Relaxed structures: Nb(110) on KTaO3(110) (cubic perovskite structure)

The metal film is strained to fit the substrate, and the learned potential PET-MAD placed it. DFT then relaxed the substrate's upper half and the film's two nearest planes, with the rest of the film rigid.

The substrate's slab alone (6 K, 18 O and 6 Ta atoms), relaxed in r2SCAN+rVV10:
30
Lattice="-5.6299 0 0 0 -7.9619 0 0 0 28.0295" pbc="T T F"
O -1.664 -5.971 5.5
O -1.664 -1.99 5.5
K -0.127 -3.981 6.348
K -0.127 0 6.348
O -3.111 -3.981 6.815
O -3.111 0 6.815
Ta -2.76 -5.972 6.911
Ta -2.76 -1.991 6.911
O -4.484 -5.971 8.116
O -4.484 -1.99 8.116
O -1.571 -5.971 8.311
O -1.571 -1.99 8.311
Ta 0 -5.971 9.638
K -2.815 -3.981 9.638
O 0 -3.981 9.638
Ta 0 -1.991 9.638
K -2.815 0 9.638
O 0 0 9.638
O -1.572 -5.973 10.965
O -1.57 -1.989 10.966
O -4.472 -5.97 11.154
O -4.473 -1.989 11.154
Ta -2.744 -5.975 12.383
Ta -2.744 -1.995 12.381
O -3.099 -3.981 12.478
O -3.099 -0.001 12.482
K -0.11 -3.98 12.841
K -0.111 -0.007 12.829
O -1.609 -5.973 13.757
O -1.612 -1.995 13.761

The substrate's slab alone (6 K, 18 O and 6 Ta atoms), relaxed in r2SCAN+rVV10:
30
Lattice="-5.6299 0 0 0 -7.9619 0 0 0 28.0295" pbc="T T F"
O -1.664 -5.971 5.5
O -1.664 -1.99 5.5
K -0.127 -3.981 6.348
K -0.127 0 6.348
O -3.111 -3.981 6.815
O -3.111 0 6.815
Ta -2.76 -5.972 6.911
Ta -2.76 -1.991 6.911
O -4.484 -5.971 8.116
O -4.484 -1.99 8.116
O -1.571 -5.971 8.311
O -1.571 -1.99 8.311
Ta 0 -5.971 9.638
K -2.815 -3.981 9.638
O 0 -3.981 9.638
Ta 0 -1.991 9.638
K -2.815 0 9.638
O 0 0 9.638
O -1.574 -5.971 10.961
O -1.574 -1.99 10.961
O -4.489 -5.971 11.164
O -4.489 -1.991 11.164
Ta -2.761 -5.971 12.362
Ta -2.761 -1.99 12.362
O -3.111 -3.981 12.457
O -3.111 0 12.457
K -0.128 -3.981 12.93
K -0.128 0.001 12.93
O -1.669 -5.971 13.775
O -1.669 -1.99 13.775

The strained film alone (24 Nb atoms), relaxed in r2SCAN+rVV10:
24
Lattice="-5.6299 0 0 0 -7.9619 0 0 0 28.0295" pbc="T T F"
Nb -4.505 -7.345 15.884
Nb -1.69 -7.345 15.884
Nb -5.443 -4.691 15.884
Nb -2.628 -4.691 15.884
Nb -3.566 -2.037 15.884
Nb -0.751 -2.037 15.884
Nb -3.565 -6.019 18.172
Nb -0.75 -6.019 18.172
Nb -4.504 -3.365 18.172
Nb -1.689 -3.365 18.172
Nb -5.442 -0.71 18.172
Nb -2.627 -0.71 18.172
Nb -4.502 -7.346 20.543
Nb -1.687 -7.346 20.543
Nb -5.441 -4.692 20.543
Nb -2.626 -4.692 20.543
Nb -3.564 -2.038 20.543
Nb -0.749 -2.038 20.543
Nb -3.564 -6.019 22.873
Nb -0.749 -6.019 22.873
Nb -4.502 -3.365 22.873
Nb -1.687 -3.365 22.873
Nb -5.441 -0.711 22.873
Nb -2.626 -0.711 22.873
